Relaxed structures from a DFT study of the reaction MoH2Cp2* → MoH2(cyclo[CCHCHCHCH])(Cp)* + H* on Si-terminated tetragonal MoSi2(112) precovered with 15.7 Si per nm²

They can include metastable forms and reference structures, such as a clean host or a free molecule. Learned potentials proposed many of the starting structures, and made any amorphous part.

A slab (Mo32Si106), relaxed in rev-vdW-DF2 with the first 64 atoms held:
138
Lattice="12.8556 0 0 -0.0108 12.8556 0 0 0 30" pbc="T T F"
Si 0.033 0.033 6
Si 6.461 0.033 6
Si 3.244 3.247 6
Si 9.672 3.247 6
Si 0.028 6.461 6
Si 6.456 6.461 6
Si 3.239 9.675 6
Si 9.667 9.675 6
Si 4.03 0.817 6.673
Si 10.458 0.817 6.673
Si 0.814 4.031 6.673
Si 7.242 4.031 6.673
Si 4.025 7.245 6.673
Si 10.453 7.245 6.673
Si 0.808 10.459 6.673
Si 7.236 10.459 6.673
Mo 1.63 1.631 7.321
Mo 8.058 1.631 7.321
Mo 4.841 4.845 7.321
Mo 11.269 4.845 7.321
Mo 1.624 8.059 7.321
Mo 8.052 8.059 7.321
Mo 4.836 11.273 7.321
Mo 11.263 11.273 7.321
Si 5.657 2.445 7.968
Si 12.085 2.445 7.968
Si 2.44 5.659 7.968
Si 8.868 5.659 7.968
Si 5.652 8.873 7.968
Si 12.079 8.873 7.968
Si 2.435 12.087 7.968
Si 8.863 12.087 7.968
Si 0.015 0.015 8.641
Si 6.443 0.015 8.641
Si 3.226 3.229 8.641
Si 9.654 3.229 8.641
Si 0.01 6.443 8.641
Si 6.438 6.443 8.641
Si 3.221 9.657 8.641
Si 9.649 9.657 8.641
Mo 4.042 0.829 9.289
Mo 10.47 0.829 9.289
Mo 0.826 4.043 9.289
Mo 7.253 4.043 9.289
Mo 4.037 7.257 9.289
Mo 10.465 7.257 9.289
Mo 0.82 10.471 9.289
Mo 7.248 10.471 9.289
Si 1.642 1.643 9.937
Si 8.069 1.643 9.937
Si 4.853 4.857 9.937
Si 11.281 4.857 9.937
Si 1.636 8.071 9.937
Si 8.064 8.071 9.937
Si 4.847 11.285 9.937
Si 11.275 11.285 9.937
Si 5.639 2.427 10.609
Si 12.066 2.427 10.609
Si 2.422 5.641 10.609
Si 8.85 5.641 10.609
Si 5.633 8.855 10.609
Si 12.061 8.855 10.609
Si 2.417 12.069 10.609
Si 8.845 12.069 10.609
Mo 6.455 6.438 11.235
Mo 0.047 0.029 11.291
Mo 6.434 0.017 11.29
Mo 3.234 3.238 11.279
Mo 9.671 3.24 11.278
Mo 0.001 6.457 11.307
Mo 3.223 9.672 11.3
Mo 9.659 9.671 11.329
Si 7.29 4.025 11.817
Si 4.033 0.83 11.891
Si 10.456 0.835 11.933
Si 0.817 4.006 11.861
Si 4.042 7.25 11.873
Si 10.467 7.271 11.904
Si 7.247 10.447 11.877
Si 0.838 10.475 11.93
Si 4.761 4.847 12.519
Si 1.627 8.026 12.539
Si 8.005 7.997 12.527
Si 8.031 1.623 12.583
Si 11.263 4.818 12.625
Si 4.844 11.217 12.622
Si 11.259 11.29 12.635
Si 1.664 1.657 12.656
Mo 5.656 2.458 13.191
Mo 2.38 5.614 13.152
Mo 8.891 5.671 13.247
Mo 5.647 8.75 13.204
Mo 8.748 12.081 13.238
Mo 12.074 2.395 13.265
Mo 12.104 8.904 13.333
Mo 2.473 12.086 13.38
Si 0.065 0.061 13.832
Si 9.56 3.241 13.82
Si 6.366 0.055 13.861
Si 12.809 6.534 13.902
Si 3.289 9.57 13.864
Si 3.147 3.322 13.992
Si 9.572 9.764 13.97
Si 6.657 4.779 14.075
Si 4.49 6.696 14.345
Si 0.633 4.253 14.408
Si 4.014 0.958 14.488
Si 7.078 10.425 14.474
Si 10.369 7.294 14.567
Si 10.61 0.102 14.757
Si 7.259 7.219 14.799
Si 0.476 10.692 14.752
Si 7.436 2.501 15.071
Si 1.39 8.386 15.078
Si 8.071 0.307 15.666
Si 4.81 3.248 15.692
Si 9.613 4.772 15.726
Si 2.216 6.208 15.691
Si 4.982 9.033 15.715
Si 0.384 2.369 15.796
Si 10.838 2.511 15.78
Si 3.463 11.052 15.798
Si 1.963 0.464 15.903
Si 11.007 9.822 15.891
Si 11.75 5.787 16.183
Si 8.619 8.753 16.158
Si 5.658 12.332 16.225
Si 5.926 5.531 16.269
Si 4.133 1.228 16.94
Si 4.163 7.044 16.852
Si 6.741 10.232 16.878
Si 0.48 11.747 16.922
Si 11.031 11.955 16.913
Si 7.66 4.003 17
Si 0.807 4.596 16.97
Si 10.618 7.778 17.049
Si 1.79 9.812 17.088
Si 9.637 1.01 17.336
